Relaxed structures: Fm-3m NaCl(110) on P212121 KAs(001)

6 cells of NaCl(110) on 3 of KAs(001), with [1-1-2] along [010]; the film is strained by −0.1% and −2.4% in the plane and +1.0% along its normal. The learned potential PET-MAD placed the film on the substrate, for up to three pairs of terminations. DFT then relaxed up to 6 Å on each side of the interface, with the rest of the substrate held and the rest of the film rigid, and the same atoms of each slab alone.

The interface (48 As, 60 Cl, 48 K and 60 Na atoms), relaxed in r2SCAN+rVV10:
216
Lattice="0 6.6334 0 -19.2039 0 0 0 0 56" pbc="T T F"
K -15.009 2.47 6.887
K -8.607 2.47 6.887
K -2.206 2.47 6.887
As -18.153 2.151 7.967
As -11.752 2.151 7.967
As -5.35 2.151 7.967
K -13.219 5.923 8.363
K -6.818 5.923 8.363
K -0.416 5.923 8.363
As -16.541 0.422 8.811
As -10.14 0.422 8.811
As -3.738 0.422 8.811
As -13.368 2.9 9.682
As -6.966 2.9 9.682
As -0.565 2.9 9.682
K -16.591 4.042 10.196
K -10.19 4.042 10.196
K -3.788 4.042 10.196
As -14.916 1.169 10.559
As -8.515 1.169 10.559
As -2.114 1.169 10.559
K -18.097 0.986 11.719
K -11.695 0.986 11.719
K -5.294 0.986 11.719
K -13.889 4.332 12.566
K -7.488 4.332 12.566
K -1.087 4.332 12.566
As -17.095 4.491 13.728
As -10.693 4.491 13.728
As -4.292 4.491 13.728
K -15.383 0.719 14.082
K -8.982 0.719 14.082
K -2.58 0.719 14.082
As -18.61 6.214 14.666
As -12.209 6.214 14.666
As -5.807 6.214 14.666
As -15.409 3.736 15.42
As -9.008 3.736 15.42
As -2.607 3.736 15.42
K -18.584 2.598 16.004
K -12.182 2.598 16.004
K -5.781 2.598 16.004
As -13.894 5.459 16.358
As -7.493 5.459 16.358
As -1.091 5.459 16.358
K -17.09 5.618 17.52
K -10.688 5.618 17.52
K -4.287 5.618 17.52
K -14.917 2.302 18.341
K -8.515 2.302 18.341
K -2.114 2.302 18.341
As -18.112 2.142 19.504
As -11.711 2.142 19.504
As -5.31 2.142 19.504
K -13.423 5.914 19.858
K -7.021 5.914 19.858
K -0.62 5.914 19.858
As -16.597 0.419 20.441
As -10.196 0.419 20.441
As -3.795 0.419 20.441
As -13.397 2.897 21.196
As -6.995 2.897 21.196
As -0.594 2.897 21.196
K -16.623 4.036 21.779
K -10.222 4.036 21.779
K -3.821 4.036 21.779
As -14.912 1.174 22.133
As -8.511 1.174 22.133
As -2.109 1.174 22.133
K -18.117 1.015 23.296
K -11.716 1.015 23.296
K -5.315 1.015 23.296
K -1.054 4.454 24.105
K -14.066 4.199 24.165
K -7.399 3.861 24.342
As -10.756 4.159 25.206
As -4.205 4.515 25.362
K -9.003 0.319 25.488
K -15.385 0.764 25.537
As -17.154 4.546 25.467
K -2.747 0.881 25.814
As -12.225 6.022 26.02
As -18.635 6.412 26.196
As -5.952 5.974 26.317
As -9.23 3.265 26.95
As -2.46 3.853 26.979
As -15.578 3.832 27.275
K -12.49 2.412 27.435
K -18.822 2.767 27.82
As -13.788 5.478 27.841
As -7.579 4.889 27.93
As -1.01 5.692 27.932
K -7.059 1.53 28.587
K -16.664 0.131 28.746
K -10.707 5.384 28.721
K -4.26 5.3 28.949
Na -0.818 6.327 30.917
Cl -18.35 1.957 30.974
Na -7.357 4.395 31.048
Na -16.719 4.164 31.135
Cl -5.655 0.035 31.219
Cl -8.884 2.003 31.202
Cl -11.932 4.303 31.342
Cl -2.532 4.267 31.307
Cl -15.173 6.496 31.343
Na -13.634 2.113 31.376
Na -3.948 2.083 31.402
Na -10.428 6.539 31.696
Na -0.778 3.122 33.047
Cl -18.414 5.326 33.047
Na -16.874 0.933 33.143
Cl -5.686 3.245 33.128
Cl -2.35 0.911 33.151
Na -7.234 1.019 33.196
Cl -15.255 3.167 33.214
Na -10.38 3.169 33.234
Na -13.638 5.372 33.241
Na -4.042 5.414 33.207
Cl -12.08 1.014 33.332
Cl -8.748 5.359 33.27
Cl -18.436 2.051 35.153
Cl -8.822 2.06 35.212
Na -3.996 2.073 35.172
Na -16.868 4.284 35.178
Cl -12.022 4.279 35.216
Na -7.186 4.272 35.235
Cl -2.416 4.262 35.183
Na -0.804 6.449 35.155
Cl -15.253 6.481 35.215
Cl -5.62 6.52 35.192
Na -13.677 2.079 35.264
Na -10.421 6.481 35.277
Na -16.829 0.958 37.189
Cl -12.028 0.958 37.189
Na -7.227 0.958 37.189
Cl -2.426 0.958 37.189
Cl -15.229 3.169 37.189
Na -10.428 3.169 37.189
Cl -5.627 3.169 37.189
Na -0.826 3.169 37.189
Cl -18.43 5.38 37.189
Na -13.629 5.38 37.189
Cl -8.828 5.38 37.189
Na -4.027 5.38 37.189
Cl -18.43 2.063 39.173
Na -13.629 2.063 39.173
Cl -8.828 2.063 39.173
Na -4.027 2.063 39.173
Na -16.829 4.274 39.173
Cl -12.028 4.274 39.173
Na -7.227 4.274 39.173
Cl -2.426 4.274 39.173
Cl -15.229 6.486 39.173
Na -10.428 6.486 39.173
Cl -5.627 6.486 39.173
Na -0.826 6.486 39.173
Na -16.829 0.958 41.156
Cl -12.028 0.958 41.156
Na -7.227 0.958 41.156
Cl -2.426 0.958 41.156
Cl -15.229 3.169 41.156
Na -10.428 3.169 41.156
Cl -5.627 3.169 41.156
Na -0.826 3.169 41.156
Cl -18.43 5.38 41.156
Na -13.629 5.38 41.156
Cl -8.828 5.38 41.156
Na -4.027 5.38 41.156
Cl -18.43 2.063 43.139
Na -13.629 2.063 43.139
Cl -8.828 2.063 43.139
Na -4.027 2.063 43.139
Na -16.829 4.274 43.139
Cl -12.028 4.274 43.139
Na -7.227 4.274 43.139
Cl -2.426 4.274 43.139
Cl -15.229 6.486 43.139
Na -10.428 6.486 43.139
Cl -5.627 6.486 43.139
Na -0.826 6.486 43.139
Na -16.833 0.96 45.09
Cl -12.027 0.958 45.14
Na -7.231 0.96 45.09
Cl -2.425 0.958 45.14
Cl -15.228 3.169 45.14
Na -10.432 3.171 45.09
Cl -5.626 3.169 45.14
Na -0.83 3.171 45.09
Cl -18.428 5.38 45.14
Na -13.633 5.382 45.09
Cl -8.826 5.38 45.14
Na -4.031 5.382 45.09
Cl -18.43 2.068 47.076
Cl -8.828 2.068 47.076
Cl -12.029 4.279 47.076
Cl -2.427 4.279 47.076
Cl -15.23 6.49 47.076
Cl -5.628 6.49 47.076
Na -13.626 2.066 47.173
Na -4.024 2.066 47.173
Na -16.826 4.277 47.173
Na -7.224 4.277 47.173
Na -10.425 6.488 47.173
Na -0.823 6.488 47.173
Na -16.833 0.962 48.913
Na -7.231 0.962 48.913
Na -10.431 3.173 48.913
Na -0.83 3.173 48.913
Na -13.632 5.384 48.913
Na -4.03 5.384 48.913
Cl -12.027 0.959 49.122
Cl -2.425 0.959 49.122
Cl -15.227 3.17 49.122
Cl -5.626 3.17 49.122
Cl -18.428 5.381 49.122
Cl -8.826 5.381 49.122

The strained slab of Fm-3m NaCl(110) alone (60 Cl and 60 Na atoms), relaxed in r2SCAN+rVV10:
120
Lattice="0 6.6334 0 -19.2039 0 0 0 0 32" pbc="T T F"
Cl -18.435 2.059 7.044
Cl -8.834 2.058 7.045
Cl -12.034 4.27 7.043
Cl -2.433 4.268 7.043
Cl -15.237 6.483 7.045
Cl -5.633 6.478 7.045
Na -13.636 2.059 7.247
Na -4.035 2.057 7.248
Na -16.836 4.271 7.244
Na -7.237 4.267 7.246
Na -10.433 6.481 7.249
Na -0.833 6.48 7.247
Na -16.836 0.956 8.985
Na -7.229 0.952 8.984
Na -10.434 3.167 8.988
Na -0.831 3.165 8.984
Na -13.635 5.379 8.982
Na -4.033 5.377 8.982
Cl -12.033 0.954 9.089
Cl -2.432 0.952 9.089
Cl -15.233 3.167 9.088
Cl -5.632 3.164 9.088
Cl -18.435 5.376 9.089
Cl -8.833 5.375 9.089
Cl -18.43 2.059 11.026
Cl -8.829 2.059 11.027
Cl -12.031 4.27 11.028
Cl -2.43 4.269 11.026
Cl -15.23 6.482 11.028
Cl -5.631 6.481 11.029
Na -13.631 2.061 11.073
Na -4.029 2.06 11.076
Na -16.83 4.272 11.075
Na -7.23 4.271 11.075
Na -10.43 6.483 11.076
Na -0.829 6.481 11.074
Na -16.83 0.955 13.025
Cl -12.029 0.955 13.025
Na -7.228 0.955 13.025
Cl -2.427 0.955 13.025
Cl -15.229 3.166 13.025
Na -10.428 3.166 13.025
Cl -5.627 3.166 13.025
Na -0.826 3.166 13.025
Cl -18.43 5.377 13.025
Na -13.629 5.377 13.025
Cl -8.828 5.377 13.025
Na -4.027 5.377 13.025
Cl -18.43 2.06 15.008
Na -13.629 2.06 15.008
Cl -8.828 2.06 15.008
Na -4.027 2.06 15.008
Na -16.83 4.271 15.008
Cl -12.029 4.271 15.008
Na -7.228 4.271 15.008
Cl -2.427 4.271 15.008
Cl -15.229 6.482 15.008
Na -10.428 6.482 15.008
Cl -5.627 6.482 15.008
Na -0.826 6.482 15.008
Na -16.83 0.955 16.992
Cl -12.029 0.955 16.992
Na -7.228 0.955 16.992
Cl -2.427 0.955 16.992
Cl -15.229 3.166 16.992
Na -10.428 3.166 16.992
Cl -5.627 3.166 16.992
Na -0.826 3.166 16.992
Cl -18.43 5.377 16.992
Na -13.629 5.377 16.992
Cl -8.828 5.377 16.992
Na -4.027 5.377 16.992
Cl -18.43 2.06 18.975
Na -13.629 2.06 18.975
Cl -8.828 2.06 18.975
Na -4.027 2.06 18.975
Na -16.83 4.271 18.975
Cl -12.029 4.271 18.975
Na -7.228 4.271 18.975
Cl -2.427 4.271 18.975
Cl -15.229 6.482 18.975
Na -10.428 6.482 18.975
Cl -5.627 6.482 18.975
Na -0.826 6.482 18.975
Na -16.833 0.957 20.925
Na -7.231 0.957 20.925
Na -10.432 3.168 20.925
Na -0.83 3.168 20.925
Na -13.633 5.379 20.925
Na -4.031 5.379 20.925
Cl -12.027 0.955 20.976
Cl -2.425 0.955 20.976
Cl -15.228 3.166 20.976
Cl -5.626 3.166 20.976
Cl -18.429 5.377 20.976
Cl -8.827 5.377 20.976
Cl -18.43 2.064 22.911
Cl -8.829 2.064 22.911
Cl -12.029 4.275 22.911
Cl -2.427 4.275 22.911
Cl -15.23 6.487 22.911
Cl -5.628 6.487 22.911
Na -13.626 2.062 23.009
Na -4.024 2.062 23.009
Na -16.826 4.274 23.009
Na -7.224 4.274 23.009
Na -10.425 6.485 23.009
Na -0.823 6.485 23.009
Na -16.833 0.959 24.749
Na -7.231 0.959 24.749
Na -10.432 3.17 24.749
Na -0.83 3.17 24.749
Na -13.632 5.381 24.749
Na -4.03 5.381 24.749
Cl -12.027 0.956 24.957
Cl -2.425 0.956 24.957
Cl -15.228 3.167 24.957
Cl -5.626 3.167 24.957
Cl -18.428 5.378 24.957
Cl -8.826 5.378 24.957
